Relaxed structures: amorphous SiO2/HfO2 with an oxide layer of 75% Sc and 25% Ce

Each slab has the added oxide between SiO2 below and HfO2 above. Learned potentials melted, quenched and relaxed it. DFT then relaxed only its middle, for up to 12 steps.

A slab (Ce2Hf24O109Sc6Si24), relaxed in r2SCAN:
165
Lattice="10.5 0 0 0 10.5 0 0 0 29" pbc="T T F"
O 1.498 8.148 5.191
O 4.139 8.991 5.321
O 9.318 9.075 5.293
O 3.448 6.298 5.611
O 6.758 9.815 5.56
Si 2.994 7.885 5.794
Si 0.307 8.926 5.982
O 0.81 10.486 6.085
Si 5.265 9.789 6.247
Si 8.231 9.89 6.219
O 5.073 0.924 6.421
O 8.931 0.849 6.611
O 4.364 3.748 6.652
O 0.397 2.699 6.863
Si 3.603 5.219 6.872
Si 0.012 1.104 6.974
Si 4.455 2.186 7.258
O 2.082 4.79 7.302
O 2.825 8.132 7.402
O 10.45 8.149 7.4
O 2.952 1.601 7.457
O 5.263 8.869 7.624
O 8.076 9.159 7.652
Si 1.056 3.74 7.972
O 4.382 6.175 7.98
O 8.307 6.559 8.072
Si 9.045 8.014 8.23
Si 4.171 7.804 8.26
O 0.596 0.721 8.472
O 5.297 2.321 8.657
Si 2.056 1.378 8.79
O 6.665 4.502 8.772
O 10.365 4.466 8.778
O 1.803 2.94 9.184
Si 7.597 5.737 9.313
Si 6.269 3.147 9.588
O 3.864 8.159 9.778
O 9.451 8.228 9.786
O 2.826 0.612 9.941
O 7.479 2.116 9.906
Si 10.028 4.208 10.326
O 6.774 6.753 10.274
O 8.575 4.983 10.447
O 9.851 2.644 10.685
O 9.083 0.051 10.892
Si 8.645 1.586 10.919
O 5.536 3.675 10.963
O 0.673 4.839 11.238
Si 9.434 8.964 11.255
Si 4.072 8.454 11.351
Si 2.892 0.716 11.572
O 5.649 8.725 11.576
Si 6.761 7.575 11.714
O 4.113 1.766 11.897
O 8.152 8.296 12.01
O 3.298 9.709 11.989
O 1.542 1.169 12.25
Si 4.405 3.315 12.155
O 3.037 4.236 12.204
O 3.595 7.154 12.159
O 0.179 8.73 12.233
O 8.02 1.957 12.375
Si 1.481 4.641 12.616
Ce 7.386 4.498 12.877
O 6.35 6.524 12.9
O 9.136 5.189 13.19
O 5.216 3.931 13.415
O 1.531 6.029 13.463
O 0.796 3.636 13.687
Ce 3.996 6.093 13.92
Si 8.141 1.499 13.955
Sc 1.029 8.094 13.953
Sc 1.24 1.687 14.112
O 7.234 0.294 14.385
O 9.666 1.146 14.376
O 7.685 2.967 14.534
O 3.112 1.957 14.564
Sc 10.285 5.203 14.899
O 3.159 7.739 15.093
O 0.998 9.786 15.133
O 10.255 7.142 15.17
O 3.146 4.903 15.42
O 4.728 10.194 15.506
O 8.327 5.239 15.872
Hf 10.068 0.049 16.159
Hf 4.035 1.511 16.151
Sc 6.658 10.29 16.207
O 8.552 9.209 16.341
O 0.844 1.835 16.368
O 6.012 1.87 16.397
O 5.548 4.808 16.412
Hf 7.207 3.56 16.483
Sc 8.719 7.139 16.584
Hf 3.851 8.814 16.656
O 8.936 2.369 16.838
Si 3.973 4.668 16.784
O 0.249 4.523 16.873
Si 10.438 2.944 17.134
O 5.769 8.541 17.163
O 3.629 3.192 17.39
O 3.214 0.164 17.453
O 3.517 5.732 17.906
O 10.092 6.95 18.094
O 10.457 10.244 18.191
O 7.041 0.06 18.307
O 7.499 6.794 18.271
O 7.008 3.468 18.538
O 3.337 8.41 18.623
O 0.141 3.006 18.75
Hf 6.684 8.566 19.029
Hf 0.189 5.202 19.169
Hf 0.039 8.447 19.353
O 4.821 1.607 19.506
Hf 6.914 1.586 19.51
Sc 3.494 3.137 19.476
Hf 6.852 5.345 19.498
Hf 3.45 10.471 19.468
Hf 0.185 1.159 19.665
O 2.166 1.639 19.671
Hf 3.442 6.61 19.65
O 1.373 6.933 19.782
O 5.479 6.99 19.751
O 8.793 1.63 20.037
O 5.054 4.422 20.049
O 1.94 4.477 19.983
O 8.831 4.863 19.956
O 8.674 8.878 19.968
O 5.237 9.586 20.064
O 1.541 9.703 20.075
O 3.461 0.412 21.633
O 6.981 0.414 21.638
O 10.476 0.42 21.639
O 3.478 5.665 21.637
O 6.959 5.668 21.638
O 10.478 5.669 21.633
O 3.47 3.136 21.82
O 6.966 3.142 21.826
O 10.472 3.146 21.836
O 3.474 8.388 21.828
O 6.978 8.392 21.835
O 10.476 8.392 21.826
Hf 1.724 4.259 22.117
Hf 5.216 4.261 22.121
Hf 8.719 4.257 22.119
Hf 1.725 9.51 22.119
Hf 5.224 9.503 22.117
Hf 8.728 9.511 22.125
Hf 3.468 1.672 23.214
Hf 6.969 1.675 23.216
Hf 10.472 1.673 23.222
Hf 3.473 6.921 23.22
Hf 6.973 6.921 23.222
Hf 10.476 6.925 23.216
O 1.72 0.381 23.594
O 5.219 0.381 23.581
O 8.726 0.383 23.596
O 1.726 2.824 23.645
O 5.216 2.822 23.645
O 8.714 2.822 23.644
O 1.726 5.632 23.588
O 5.219 5.629 23.599
O 8.721 5.632 23.585
O 1.723 8.074 23.646
O 5.223 8.071 23.648
O 8.728 8.072 23.648

A slab (Ce2Hf24O109Sc6Si24), relaxed in r2SCAN:
165
Lattice="10.5 0 0 0 10.5 0 0 0 29" pbc="T T F"
O 9.98 6.447 5.127
O 8.835 9.25 5.148
O 1.002 4.284 5.473
O 8.344 1.584 5.555
Si 9.176 7.733 5.766
O 4.013 0.08 5.929
O 3.7 4.014 5.891
O 8.813 4.104 5.869
O 5.351 8.254 5.922
O 2.123 1.965 5.994
Si 10.143 5.045 5.968
O 7.734 7.048 5.958
Si 8.335 0.041 6.077
O 6.27 3.27 6.139
Si 2.203 3.553 6.299
Si 7.845 2.907 6.39
O 1.362 9.98 6.353
O 6.756 10.362 6.416
O 5.545 5.747 6.509
Si 5.262 9.753 6.545
Si 2.582 0.539 6.581
Si 6.294 7.138 6.639
Si 5.084 4.227 6.707
O 10.095 8.07 7.062
O 9.394 0.018 7.332
Si 0.196 9.522 7.418
O 10.331 5.324 7.57
O 1.98 3.914 7.887
O 7.871 2.614 8.005
O 4.989 9.603 8.132
O 2.798 0.661 8.181
O 6.611 7.559 8.186
O 4.756 4.007 8.277
Si 0.583 4.335 8.617
O 10.26 2.956 8.789
O 0.914 9.46 8.867
Si 6.025 8.767 9.096
Si 8.811 2.468 9.312
Si 2.014 0.013 9.482
O 7.301 9.601 9.576
Si 4.553 3.423 9.74
O 9.064 0.979 9.869
O 0.894 5.257 9.89
O 5.17 1.9 10.035
O 3.039 3.418 10.275
O 8.07 3.391 10.419
O 5.218 8.275 10.43
O 3.002 9.578 10.351
O 1.425 1.115 10.508
Si 8.213 10.375 10.681
O 5.203 4.352 10.911
Si 4.142 9.087 11.335
Si 5.65 1.308 11.449
Si 0.575 5.791 11.37
O 7.155 0.796 11.524
O 0.735 7.336 11.633
O 9.015 9.409 11.645
Ce 7.243 4.715 11.841
O 9.637 5.14 11.814
O 4.873 10.426 11.997
Si 1.248 1.309 12.143
Hf 3.285 3.831 12.182
O 1.54 4.868 12.418
O 0.04 2.334 12.574
O 3.666 8.279 12.633
O 2.578 2.094 12.74
O 5.457 2.175 12.821
Sc 10.468 8.751 12.791
O 1.046 10.358 12.764
O 7.14 6.419 12.922
O 4.417 5.017 13.322
Hf 10.235 4.05 13.46
O 8.27 4.159 13.872
Hf 5.807 0.51 14.123
O 7.773 0.729 14.202
O 9.935 6.355 14.167
Si 3.438 8.45 14.242
O 1.875 8.574 14.597
Sc 7.836 5.962 14.688
Si 4.532 5.598 14.795
O 4.318 9.701 14.844
O 4.115 7.143 14.936
O 9.513 9.179 14.885
Si 8.28 10.193 15.348
O 0.52 4.382 15.4
O 6.026 5.267 15.387
Si 10.453 5.901 15.633
O 6.795 9.507 15.62
O 5.331 1.374 15.836
O 3.624 4.707 15.819
Hf 0.64 8.943 16.177
O 1.147 6.755 16.32
O 9.045 6.01 16.483
O 8.9 0.411 16.649
O 1.476 0.005 16.847
Ce 5.333 3.362 16.767
Hf 5.144 9.976 17.066
Sc 2.144 5.091 17.227
O 3.262 3.185 17.926
O 4.328 8.337 17.855
O 7.111 2.666 18.033
O 10.324 8.349 17.976
O 5.967 4.87 18.057
Sc 2.029 1.352 18.223
O 3.882 0.378 18.313
O 10.432 2.186 18.346
Hf 8.568 1.307 18.389
O 7.168 7.394 18.438
O 6.66 10.302 18.363
O 0.519 5.132 18.465
Sc 9.191 6.578 18.459
O 3.376 5.731 18.659
Hf 5.228 6.695 18.781
O 8.68 5.026 19.578
O 1.658 0.059 19.696
Hf 10.414 3.71 19.678
Hf 6.959 3.97 19.741
Hf 7.294 8.963 19.725
Sc 3.375 9.319 19.719
O 8.928 10.329 19.682
Hf 3.717 4.031 19.815
Hf 0.206 9.184 19.787
O 8.635 2.59 20.205
O 5.255 2.769 20.172
O 1.861 3.035 20.175
O 8.991 7.841 20.234
O 1.846 8.03 20.206
O 5.337 8.206 20.225
O 5.379 5.382 20.329
O 0.063 3.903 21.863
O 3.562 3.902 21.867
O 7.066 3.907 21.869
O 0.068 9.153 21.876
O 3.577 9.156 21.874
O 7.072 9.157 21.879
O 0.068 1.379 22.058
O 3.568 1.38 22.064
O 7.069 1.383 22.07
O 0.068 6.632 22.062
O 3.568 6.633 22.062
O 7.068 6.633 22.069
Hf 1.817 2.497 22.348
Hf 5.317 2.498 22.355
Hf 8.819 2.498 22.352
Hf 1.819 7.748 22.357
Hf 5.32 7.75 22.361
Hf 8.82 7.752 22.362
Hf 0.066 5.162 23.447
Hf 3.564 5.162 23.448
Hf 7.066 5.163 23.453
Hf 0.07 10.416 23.454
Hf 3.569 10.414 23.456
Hf 7.07 10.415 23.46
O 1.815 3.873 23.817
O 5.315 3.873 23.822
O 8.817 3.874 23.821
O 1.822 9.124 23.826
O 5.32 9.126 23.831
O 8.82 9.125 23.834
O 1.816 1.066 23.879
O 5.316 1.065 23.884
O 8.823 1.067 23.881
O 1.817 6.312 23.877
O 5.314 6.312 23.884
O 8.819 6.313 23.882

A slab (Ce2Hf24O109Sc6Si24), relaxed in r2SCAN:
165
Lattice="10.5 0 0 0 10.5 0 0 0 29" pbc="T T F"
O 6.786 10.088 5.474
O 1.712 0.873 5.603
O 9.535 0.22 5.679
O 4.285 0.281 5.668
O 4.627 8.132 5.734
O 7.779 2.079 6.034
O 3.583 2.873 6.026
O 4.343 5.45 5.981
O 2.183 6.984 6.049
Si 5.308 9.598 6.085
Si 8.001 0.454 6.212
Si 3.167 1.306 6.235
Si 0.483 0.132 6.414
Si 3.774 6.914 6.445
O 9.868 6.897 6.359
O 8.024 4.979 6.625
O 0.832 9.074 6.688
Si 4.42 4.039 6.809
Si 0.841 7.464 6.837
Si 7.532 3.424 6.957
O 5.934 3.531 7.016
Si 8.569 6.41 7.248
O 7.524 7.674 7.49
O 5.565 9.463 7.682
O 7.997 10.326 7.741
O 3.092 1.121 7.84
O 0.487 0.898 7.861
O 3.866 6.94 8.09
Si 7.041 9.083 8.243
O 8.294 2.97 8.309
O 3.903 4.361 8.323
O 1.005 6.893 8.361
Si 1.804 0.98 8.806
O 9.058 6.115 8.758
Si 3.947 5.738 9.196
Si 10.292 6.911 9.491
O 1.99 10.146 9.679
O 1.571 2.221 9.822
O 9.652 8.41 9.826
O 7.072 9.062 9.832
Si 8.466 2.74 9.889
O 5.447 5.468 9.896
O 9.784 3.616 10.251
O 7.035 3.266 10.42
O 3.044 6.11 10.468
O 8.818 1.302 10.597
Si 8.341 8.689 10.762
Si 0.641 2.984 10.892
Si 6.005 4.379 10.944
O 0.307 6.344 10.872
Si 1.879 9.873 11.264
O 7.908 7.309 11.44
O 1.405 4.215 11.537
O 2.514 8.432 11.513
O 4.801 3.571 11.715
O 0.365 10.106 11.764
Si 3.067 6.97 11.857
Si 9.602 0.664 11.965
O 8.458 9.79 11.962
O 2.841 0.386 12.075
O 0.171 2.058 12.163
O 6.809 5.082 12.164
Si 0.555 5.427 12.26
Si 7.957 6.147 12.508
O 9.422 5.531 12.685
O 4.428 6.864 12.67
O 1.825 6.43 12.873
O 5.35 10.428 12.919
Si 5.001 3.071 13.233
Si 3.839 0.371 13.32
O 9.071 0.998 13.556
O 6.433 2.391 13.582
O 3.83 1.997 13.716
O 0.697 4.638 13.858
O 7.48 6.662 13.967
Ce 7.127 10.49 14.008
O 4.777 4.167 14.41
Sc 5.324 6.4 14.424
Ce 10.356 2.777 14.616
O 3.433 10.14 14.666
Hf 1.76 6.142 15.024
O 8.619 3.967 15.136
O 3.618 6.723 15.334
O 1.527 8.143 15.438
Sc 6.656 3.22 15.484
O 5.716 8.251 15.479
O 1.374 1.681 15.599
Hf 8.463 6.028 15.647
Sc 3.246 2.765 15.719
O 8.949 8.058 15.697
O 6.93 1.083 15.767
O 2.118 4.366 15.891
O 6.503 5.234 15.982
Sc 3.579 8.737 15.969
O 10.482 5.992 16.348
Hf 0.061 8.399 16.709
O 4.938 2.514 16.811
O 10.04 10.275 17.217
Sc 6.402 8.258 17.349
O 10.266 2.944 17.363
O 2.201 9.993 17.496
O 7.863 6.504 17.568
O 4.821 9.588 17.629
Hf 0.962 1.172 17.738
O 2.382 2.799 17.707
O 7.358 3.016 17.655
O 2.189 6.351 17.662
O 7.45 9.953 17.727
Hf 6.318 1.156 17.808
Hf 1.155 4.596 17.764
Sc 6.331 5.057 18.035
O 5.206 6.85 18.203
O 10.1 8.123 18.714
Hf 8.909 3.001 19.019
O 10.07 4.846 19.046
O 4.74 4.51 19.073
Hf 3.518 6.337 19.115
Hf 3.46 9.998 19.068
Hf 8.901 9.978 19.073
O 4.83 1.187 19.212
Hf 3.701 2.85 19.199
O 10.069 1.245 19.273
Hf 8.947 6.55 19.252
O 7.579 1.24 19.537
O 2.257 1.142 19.587
O 2.265 4.597 19.595
O 7.61 4.766 19.628
O 2.772 8.185 19.64
O 7.681 8.204 19.665
O 3.531 2.944 21.265
O 8.782 2.94 21.261
O 3.532 6.443 21.264
O 8.781 6.439 21.262
O 3.531 9.941 21.264
O 8.781 9.938 21.262
O 1.003 2.94 21.46
O 6.254 2.939 21.459
O 1.004 6.442 21.459
O 6.252 6.439 21.457
O 1.003 9.942 21.459
O 6.252 9.94 21.457
Hf 2.116 1.191 21.748
Hf 7.366 1.19 21.744
Hf 2.116 4.693 21.748
Hf 7.367 4.69 21.744
Hf 2.117 8.192 21.747
Hf 7.366 8.19 21.744
Hf 4.781 2.94 22.849
Hf 10.029 2.939 22.848
Hf 4.78 6.439 22.848
Hf 10.028 6.439 22.847
Hf 4.78 9.939 22.849
Hf 10.03 9.939 22.848
O 3.482 1.193 23.222
O 8.731 1.192 23.219
O 3.482 4.696 23.224
O 8.732 4.691 23.22
O 3.483 8.193 23.223
O 8.732 8.19 23.219
O 0.674 1.189 23.272
O 5.925 1.189 23.27
O 0.673 4.69 23.27
O 5.925 4.689 23.27
O 0.674 8.19 23.272
O 5.925 8.189 23.268

A slab (Ce2Hf24O109Sc6Si24), relaxed in r2SCAN:
165
Lattice="10.5 0 0 0 10.5 0 0 0 29" pbc="T T F"
O 10.209 9.089 5.363
O 5.078 9.391 5.428
O 7.659 10.104 5.353
O 9.969 1.146 5.45
O 5.818 1.536 5.468
O 4.571 6.675 5.544
O 2.568 8.235 5.563
O 1.618 2.688 5.713
Si 6.171 0 5.929
O 4.926 4.071 5.915
Si 9.177 10.267 5.883
O 2.42 5.132 5.954
Si 4.148 8.184 6.017
O 7.561 3.459 6.103
Si 1.2 8.951 6.077
O 1.77 10.483 6.089
Si 0.911 1.338 6.219
Si 6.017 2.934 6.307
Si 4.015 5.354 6.332
Si 1.333 4.062 6.548
O 10.188 4.301 6.555
Si 8.727 3.839 7.192
O 0.701 8.116 7.381
O 9.097 10.41 7.523
O 6.209 0.022 7.559
O 4.386 8.223 7.64
O 0.667 1.459 7.819
O 5.759 2.565 7.878
O 4.184 5.686 7.941
O 1.819 3.884 8.069
O 8.077 5.046 8.053
O 8.884 2.545 8.165
Si 9.695 1.157 8.409
Si 5.887 1.155 8.669
Si 4.749 7.035 8.7
O 6.361 6.863 8.91
Si 0.97 7.788 8.916
O 1.538 6.278 9.108
Si 1.764 4.704 9.441
Si 7.349 5.658 9.415
O 4.585 0.837 9.546
O 10.06 8.142 9.595
O 2.056 8.78 9.568
O 7.156 1.057 9.691
O 9.929 0.908 9.986
O 3.079 4.172 10.236
O 4.132 7.339 10.158
O 0.515 4.311 10.387
O 6.622 4.585 10.424
O 8.377 6.435 10.387
O 7.692 9.069 10.485
Si 8.875 7.938 10.655
Si 2.998 8.319 10.809
Si 7.329 0.061 10.954
Si 4.425 0.548 11.133
O 3.643 9.688 11.358
Si 9.942 1.232 11.57
O 3.675 1.845 11.738
Si 3.355 3.461 11.665
O 5.925 0.259 11.797
O 8.46 0.624 12.007
Si 0.438 4.052 11.99
Si 6.287 4.287 12.026
O 2.17 7.583 11.974
O 9.937 2.769 12.078
O 9.459 8.136 12.137
O 4.643 4.214 12.243
O 0.673 0.538 12.323
O 1.957 3.589 12.518
O 6.895 2.927 12.594
O 10.459 5.327 12.816
O 6.693 5.546 12.987
Ce 0.49 7.396 13.34
Sc 7.206 1.318 13.744
O 3.132 9.95 13.955
Hf 1.501 0.463 14.117
O 7.3 9.652 14.18
O 4.635 7.284 14.543
Hf 6.145 5.946 14.8
O 9.078 7.436 14.839
O 0.177 9.728 14.787
O 5.589 1.33 14.887
O 8.617 1.592 15.104
O 1.158 6.319 15.173
Si 7.987 8.624 15.173
Ce 4.688 9.641 15.318
O 4.695 4.742 15.459
Sc 3.2 6.5 15.626
O 0.945 1.519 15.765
O 6.777 7.738 15.845
O 7.721 5.023 15.928
Sc 4.721 2.707 16.027
Sc 9.671 6.028 16.108
Hf 9.688 0.528 16.209
O 3.482 0.967 16.244
O 3.067 8.447 16.306
O 8.51 9.335 16.584
Hf 2.102 1.431 17.579
O 5.94 3.102 17.629
O 3.333 3.16 17.64
O 5.703 9.651 17.582
O 3.142 6.262 17.71
O 0.531 6.393 17.735
O 0.798 3.087 17.846
O 8.474 6.529 17.817
O 1.009 10.014 17.776
Hf 7.086 4.772 17.88
O 5.892 6.459 17.858
Sc 2.027 8.101 17.957
Hf 7.125 8.202 17.968
O 9.293 1.095 18.243
Sc 2.032 4.687 18.345
O 8.679 4.271 18.938
O 3.475 1.032 19.078
O 8.748 8.555 19.224
Hf 4.705 2.932 19.296
Hf 10.011 2.851 19.299
Hf 4.514 6.459 19.334
Hf 9.864 6.565 19.327
O 3.525 8.341 19.275
Hf 4.802 10.035 19.347
Hf 10.178 9.998 19.325
O 3.485 4.68 19.709
O 5.914 1.24 19.848
O 6.006 4.687 19.755
O 0.592 4.773 19.839
O 0.718 8.151 19.755
O 6.06 8.214 19.791
O 0.743 1.227 19.872
O 10.063 2.965 21.45
O 4.813 2.967 21.454
O 4.816 6.466 21.453
O 10.068 6.468 21.452
O 4.816 9.969 21.454
O 10.066 9.97 21.453
O 7.342 2.966 21.649
O 7.344 6.466 21.647
O 2.091 2.967 21.652
O 2.095 6.465 21.651
O 2.094 9.967 21.65
O 7.343 9.967 21.657
Hf 0.98 1.216 21.935
Hf 6.231 1.216 21.939
Hf 0.981 4.716 21.937
Hf 6.23 4.716 21.936
Hf 0.983 8.216 21.936
Hf 6.232 8.216 21.938
Hf 3.566 2.966 23.041
Hf 8.818 2.965 23.037
Hf 3.568 6.465 23.04
Hf 8.817 6.465 23.038
Hf 3.568 9.966 23.039
Hf 8.82 9.965 23.041
O 4.864 1.218 23.412
O 10.116 1.217 23.41
O 4.863 4.715 23.41
O 10.113 4.716 23.407
O 4.865 8.214 23.41
O 10.115 8.217 23.409
O 2.423 1.217 23.463
O 7.674 1.218 23.465
O 2.421 4.717 23.465
O 7.672 4.716 23.46
O 2.424 8.217 23.462
O 7.674 8.213 23.464

A slab (Ce2Hf24O109Sc6Si24), relaxed in r2SCAN:
165
Lattice="10.5 0 0 0 10.5 0 0 0 30" pbc="T T F"
O 7.376 3.233 5.478
O 6.539 0.26 5.886
Si 7.037 1.801 6.263
O 9.09 5.178 6.379
O 6.461 5.6 6.432
Si 7.638 4.477 6.519
O 8.537 1.467 6.791
O 10.352 9.984 6.848
O 4.227 7.091 6.892
O 5.668 2.308 7.003
O 6.605 8.215 6.951
O 0.634 2.072 7.072
O 10.481 7.232 7.107
Si 6.073 9.755 7.103
O 4.453 9.65 7.24
Si 5.798 6.813 7.261
Si 9.944 0.983 7.378
O 2.06 8.692 7.373
O 3.15 3.108 7.468
O 0.946 4.693 7.48
Si 10.15 5.696 7.504
Si 0.469 8.68 7.624
Si 3.575 8.362 7.71
Si 1.544 3.213 7.809
O 7.687 3.846 8.017
Si 4.573 2.698 8.129
O 6.627 10.364 8.519
O 5.784 6.479 8.869
O 9.738 0.863 8.978
O 5.279 3.87 9.044
O 9.519 5.755 8.997
O 4.537 1.378 9.085
O 0.088 8.867 9.206
O 3.736 7.984 9.299
O 1.504 2.949 9.397
Si 6.876 3.673 9.402
Si 5.978 0.838 9.65
O 6.982 2.12 9.874
Si 0.213 10.362 9.871
O 1.763 0.457 9.963
Si 4.556 6.709 9.987
O 3.456 5.451 10.285
O 7.492 4.735 10.451
Si 8.991 5.4 10.492
Si 1.956 1.962 10.563
O 5.725 0.168 11.093
O 3.285 2.76 11.103
O 9.92 4.259 11.128
O 5.227 6.932 11.417
O 10.306 10.226 11.384
Si 3.219 4.371 11.488
O 8.998 6.659 11.52
O 0.833 2.127 11.72
Si 0.363 3.584 12.22
O 8.009 0.331 12.27
O 1.743 4.49 12.306
Si 6.433 0.555 12.502
O 4.218 4.609 12.73
Si 9.437 10.276 12.704
O 6.147 2.099 12.894
Si 8.855 7.284 13.012
Sc 5.543 6.06 13.14
O 9.494 8.746 13.197
O 7.247 7.534 13.251
O 10.109 3.383 13.631
O 6.004 9.989 13.638
O 9.969 0.733 13.899
O 6.878 4.634 13.995
Si 6.523 3.03 14.198
O 9.425 6.406 14.238
Si 6.487 8.601 14.315
O 2.267 1.889 14.415
O 2.061 7.385 14.414
O 5.178 7.645 14.469
Si 9.541 2.178 14.593
O 7.933 2.327 14.724
Ce 2.853 3.809 14.681
O 5.215 2.99 15.157
O 1.075 4.982 15.639
O 3.934 5.368 15.567
Hf 0.584 7.006 15.577
O 7.4 8.778 15.592
Ce 1.519 0.365 15.849
Sc 8.152 5.569 15.808
Hf 3.553 7.72 15.76
O 3.19 9.696 15.773
O 10.351 2.061 15.983
O 0.028 9.13 15.959
Sc 5.197 4.22 16.826
O 9.048 4.157 16.766
O 6.479 5.679 16.875
O 9.247 6.942 16.951
O 1.94 7.351 17.044
Sc 8.837 8.967 16.982
O 2.425 2.633 17.123
Sc 0.561 3.77 17.128
O 6.641 2.773 17.449
O 4.468 7.411 17.525
O 7.664 10.276 18.19
O 1.294 0.343 18.33
O 4.282 5.092 18.512
O 1.119 5.427 18.519
O 4.315 0.105 18.553
Hf 6.19 1.195 18.637
Hf 8.26 3.444 18.576
Hf 2.872 6.751 18.744
Hf 2.857 1.596 18.835
Hf 6.051 6.467 18.894
O 10.238 3.206 19.013
O 7.826 5.267 19.024
Sc 9.298 6.662 19.07
O 9.833 8.689 19.091
O 4.718 2.505 19.285
O 7.512 7.783 19.424
O 7.548 2.017 19.758
O 2.278 8.381 19.782
O 4.688 7.596 19.914
Hf 0.83 9.796 19.98
Hf 8.023 9.641 20.1
O 2.387 3.018 20.157
Hf 0.854 4.393 20.233
Hf 4.188 9.432 20.229
Hf 4.229 4.147 20.321
O 6.089 10.371 20.509
O 2.614 0.32 20.65
O 5.818 5.364 20.616
O 2.658 5.55 20.637
O 9.641 0.189 20.709
O 9.901 5.721 20.699
O 0.858 4.284 22.344
O 4.352 4.285 22.343
O 7.855 4.29 22.338
O 0.853 9.536 22.34
O 4.361 9.537 22.339
O 7.851 9.538 22.341
O 0.854 1.56 22.541
O 4.357 1.561 22.534
O 7.855 1.565 22.525
O 0.857 6.81 22.536
O 4.355 6.812 22.532
O 7.854 6.813 22.533
Hf 2.604 0.448 22.823
Hf 6.107 0.445 22.823
Hf 9.602 0.448 22.824
Hf 2.606 5.695 22.828
Hf 6.104 5.697 22.823
Hf 9.605 5.699 22.823
Hf 0.855 3.033 23.928
Hf 4.357 3.03 23.925
Hf 7.855 3.032 23.92
Hf 0.855 8.282 23.924
Hf 4.356 8.282 23.923
Hf 7.854 8.282 23.925
O 6.109 1.881 24.348
O 2.604 4.323 24.302
O 6.104 4.322 24.294
O 9.603 4.325 24.295
O 9.605 7.133 24.349
O 2.605 9.575 24.292
O 6.104 9.574 24.299
O 9.6 9.575 24.296
O 2.607 1.882 24.351
O 9.6 1.884 24.351
O 2.607 7.134 24.351
O 6.104 7.131 24.35
